Relaxed surfaces of V2Ga5 (P4/mbm)

Miller indices refer to the conventional cell with roughly a = 8.9 Å, c = 2.7 Å. A slab's termination, or an adsorbate's site, needn't be the most stable one. Unless it was free, the lattice is the bulk crystal's, which may come from another functional.

A (100) slab (40 Ga and 16 V atoms), relaxed in RPBE:
56
Lattice="5.4358 0 0 0 18.2217 0 0 0 23.6708" pbc="T T F"
Ga 0 0.348 7.229
Ga 2.718 0.348 7.229
Ga 0 6.354 7.559
Ga 2.718 6.354 7.559
Ga 0 15.885 7.763
Ga 2.718 15.885 7.763
Ga 0 13.05 9.027
Ga 2.718 13.05 9.027
Ga 0 3.87 9.129
Ga 2.718 3.87 9.129
V 1.359 1.564 9.209
V 4.077 1.564 9.209
V 1.359 10.736 9.227
V 4.077 10.736 9.227
Ga 0 8.451 9.44
Ga 2.718 8.451 9.44
Ga 0 17.615 9.885
Ga 2.718 17.615 9.885
V 1.359 6.105 10.079
V 4.077 6.105 10.079
V 1.359 15.251 10.073
V 4.077 15.251 10.073
Ga 0 10.992 11.422
Ga 2.718 10.992 11.422
Ga 0 1.831 11.532
Ga 2.718 1.831 11.532
Ga 0 4.555 11.835
Ga 2.718 4.555 11.835
Ga 0 13.666 11.835
Ga 2.718 13.666 11.835
Ga 0 7.28 12.139
Ga 2.718 7.28 12.139
Ga 0 16.34 12.249
Ga 2.718 16.34 12.249
V 1.359 3.006 13.592
V 4.077 3.006 13.592
V 1.359 12.081 13.598
V 4.077 12.081 13.598
Ga 0 9.718 13.786
Ga 2.718 9.718 13.786
Ga 0 0.66 14.23
Ga 2.718 0.66 14.23
V 1.359 16.596 14.444
V 4.077 16.596 14.444
Ga 0 5.241 14.541
Ga 2.718 5.241 14.541
V 1.359 7.547 14.462
V 4.077 7.547 14.462
Ga 0 14.283 14.644
Ga 2.718 14.283 14.644
Ga 0 11.448 15.908
Ga 2.718 11.448 15.908
Ga 0 2.757 16.112
Ga 2.718 2.757 16.112
Ga 0 8.763 16.442
Ga 2.718 8.763 16.442

A (100) slab with H added as an adsorbate (80 Ga, 1 H and 32 V atoms), relaxed in RPBE with the first 60 atoms held:
113
Lattice="10.8715 0 0 0 18.2217 0 0 0 23.6708" pbc="T T F"
Ga 0 0.348 5.979
Ga 2.718 0.348 5.979
Ga 5.436 0.348 5.979
Ga 8.154 0.348 5.979
Ga 0 6.354 6.309
Ga 2.718 6.354 6.309
Ga 5.436 6.354 6.309
Ga 8.154 6.354 6.309
Ga 0 15.885 6.513
Ga 2.718 15.885 6.513
Ga 5.436 15.885 6.513
Ga 8.154 15.885 6.513
Ga 0 13.05 7.777
Ga 2.718 13.05 7.777
Ga 5.436 13.05 7.777
Ga 8.154 13.05 7.777
Ga 0 3.87 7.879
Ga 2.718 3.87 7.879
Ga 5.436 3.87 7.879
Ga 8.154 3.87 7.879
V 1.359 1.564 7.959
V 4.077 1.564 7.959
V 6.795 1.564 7.959
V 9.513 1.564 7.959
V 1.359 10.736 7.977
V 4.077 10.736 7.977
V 6.795 10.736 7.977
V 9.513 10.736 7.977
Ga 0 8.451 8.19
Ga 2.718 8.451 8.19
Ga 5.436 8.451 8.19
Ga 8.154 8.451 8.19
Ga 0 17.615 8.635
Ga 2.718 17.615 8.635
Ga 5.436 17.615 8.635
Ga 8.154 17.615 8.635
V 1.359 6.105 8.829
V 4.077 6.105 8.829
V 6.795 6.105 8.829
V 9.513 6.105 8.829
V 1.359 15.251 8.823
V 4.077 15.251 8.823
V 6.795 15.251 8.823
V 9.513 15.251 8.823
Ga 0 10.992 10.172
Ga 2.718 10.992 10.172
Ga 5.436 10.992 10.172
Ga 8.154 10.992 10.172
Ga 0 1.831 10.282
Ga 2.718 1.831 10.282
Ga 5.436 1.831 10.282
Ga 8.154 1.831 10.282
Ga 0 4.555 10.585
Ga 2.718 4.555 10.585
Ga 5.436 4.555 10.585
Ga 8.154 4.555 10.585
Ga 0 13.666 10.585
Ga 2.718 13.666 10.585
Ga 5.436 13.666 10.585
Ga 8.154 13.666 10.585
Ga 0 7.283 10.884
Ga 2.719 7.283 10.884
Ga 5.436 7.282 10.886
Ga 8.153 7.283 10.884
Ga 0 16.339 11.01
Ga 2.711 16.346 11.025
Ga 5.436 16.348 11.013
Ga 8.161 16.346 11.025
V 1.361 2.995 12.349
V 4.076 2.992 12.339
V 6.796 2.992 12.339
V 9.511 2.995 12.349
V 1.361 12.075 12.346
V 4.075 12.089 12.35
V 6.797 12.089 12.35
V 9.51 12.075 12.346
Ga 0 9.711 12.528
Ga 2.722 9.715 12.535
Ga 5.436 9.718 12.535
Ga 8.15 9.716 12.535
Ga 0 0.681 12.821
Ga 5.436 0.65 12.978
Ga 2.71 0.65 13.016
Ga 8.162 0.65 13.016
V 1.361 7.544 13.205
V 4.077 7.544 13.206
V 6.795 7.544 13.206
V 9.511 7.544 13.205
V 4.069 16.597 13.213
V 6.803 16.597 13.213
Ga 0 5.245 13.274
Ga 2.721 5.236 13.292
Ga 5.436 5.234 13.29
Ga 8.15 5.236 13.292
Ga 0 14.242 13.302
V 1.293 16.599 13.257
V 9.578 16.599 13.257
Ga 2.707 14.292 13.401
Ga 5.436 14.292 13.397
Ga 8.164 14.292 13.401
H 0 16.805 14.523
Ga 0 11.426 14.657
Ga 2.719 11.445 14.657
Ga 5.436 11.446 14.656
Ga 8.152 11.445 14.657
Ga 0 2.798 14.843
Ga 2.721 2.771 14.874
Ga 5.436 2.76 14.86
Ga 8.15 2.771 14.874
Ga 0 8.746 15.188
Ga 2.718 8.755 15.193
Ga 5.436 8.76 15.193
Ga 8.153 8.755 15.193

A (100) slab (80 Ga and 32 V atoms), relaxed in RPBE with the first 60 atoms held:
112
Lattice="10.8715 0 0 0 18.2217 0 0 0 23.6708" pbc="T T F"
Ga 0 0.348 5.979
Ga 2.718 0.348 5.979
Ga 5.436 0.348 5.979
Ga 8.154 0.348 5.979
Ga 0 6.354 6.309
Ga 2.718 6.354 6.309
Ga 5.436 6.354 6.309
Ga 8.154 6.354 6.309
Ga 0 15.885 6.513
Ga 2.718 15.885 6.513
Ga 5.436 15.885 6.513
Ga 8.154 15.885 6.513
Ga 0 13.05 7.777
Ga 2.718 13.05 7.777
Ga 5.436 13.05 7.777
Ga 8.154 13.05 7.777
Ga 0 3.87 7.879
Ga 2.718 3.87 7.879
Ga 5.436 3.87 7.879
Ga 8.154 3.87 7.879
V 1.359 1.564 7.959
V 4.077 1.564 7.959
V 6.795 1.564 7.959
V 9.513 1.564 7.959
V 1.359 10.736 7.977
V 4.077 10.736 7.977
V 6.795 10.736 7.977
V 9.513 10.736 7.977
Ga 0 8.451 8.19
Ga 2.718 8.451 8.19
Ga 5.436 8.451 8.19
Ga 8.154 8.451 8.19
Ga 0 17.615 8.635
Ga 2.718 17.615 8.635
Ga 5.436 17.615 8.635
Ga 8.154 17.615 8.635
V 1.359 6.105 8.829
V 4.077 6.105 8.829
V 6.795 6.105 8.829
V 9.513 6.105 8.829
V 1.359 15.251 8.823
V 4.077 15.251 8.823
V 6.795 15.251 8.823
V 9.513 15.251 8.823
Ga 0 10.992 10.172
Ga 2.718 10.992 10.172
Ga 5.436 10.992 10.172
Ga 8.154 10.992 10.172
Ga 0 1.831 10.282
Ga 2.718 1.831 10.282
Ga 5.436 1.831 10.282
Ga 8.154 1.831 10.282
Ga 0 4.555 10.585
Ga 2.718 4.555 10.585
Ga 5.436 4.555 10.585
Ga 8.154 4.555 10.585
Ga 0 13.666 10.585
Ga 2.718 13.666 10.585
Ga 5.436 13.666 10.585
Ga 8.154 13.666 10.585
Ga 0 7.282 10.889
Ga 2.718 7.281 10.888
Ga 5.436 7.281 10.888
Ga 8.154 7.281 10.888
Ga 0 16.34 11.004
Ga 2.718 16.343 11
Ga 5.436 16.34 11
Ga 8.154 16.343 11
V 1.358 3.003 12.34
V 4.076 3.003 12.34
V 6.795 3.003 12.34
V 9.513 3.003 12.34
V 1.358 12.079 12.346
V 4.077 12.078 12.344
V 6.794 12.078 12.344
V 9.514 12.079 12.346
Ga 0 9.714 12.533
Ga 2.718 9.714 12.534
Ga 5.436 9.713 12.533
Ga 8.154 9.714 12.534
Ga 0 0.658 12.973
Ga 2.718 0.661 12.989
Ga 5.436 0.661 12.974
Ga 8.154 0.661 12.989
V 1.36 7.544 13.211
V 4.076 7.544 13.211
V 6.796 7.544 13.211
V 9.511 7.544 13.211
V 1.362 16.596 13.196
V 4.077 16.597 13.196
V 6.795 16.597 13.196
V 9.51 16.596 13.196
Ga 0 5.236 13.29
Ga 2.717 5.234 13.295
Ga 5.436 5.237 13.29
Ga 8.154 5.234 13.295
Ga 0 14.284 13.396
Ga 2.718 14.281 13.391
Ga 5.436 14.282 13.392
Ga 8.153 14.281 13.391
Ga 0 11.448 14.656
Ga 5.436 11.447 14.653
Ga 2.72 11.451 14.653
Ga 8.152 11.451 14.653
Ga 0 2.746 14.865
Ga 2.718 2.748 14.873
Ga 8.154 2.748 14.873
Ga 5.436 2.751 14.864
Ga 0 8.761 15.19
Ga 2.717 8.764 15.191
Ga 5.436 8.76 15.191
Ga 8.154 8.764 15.191
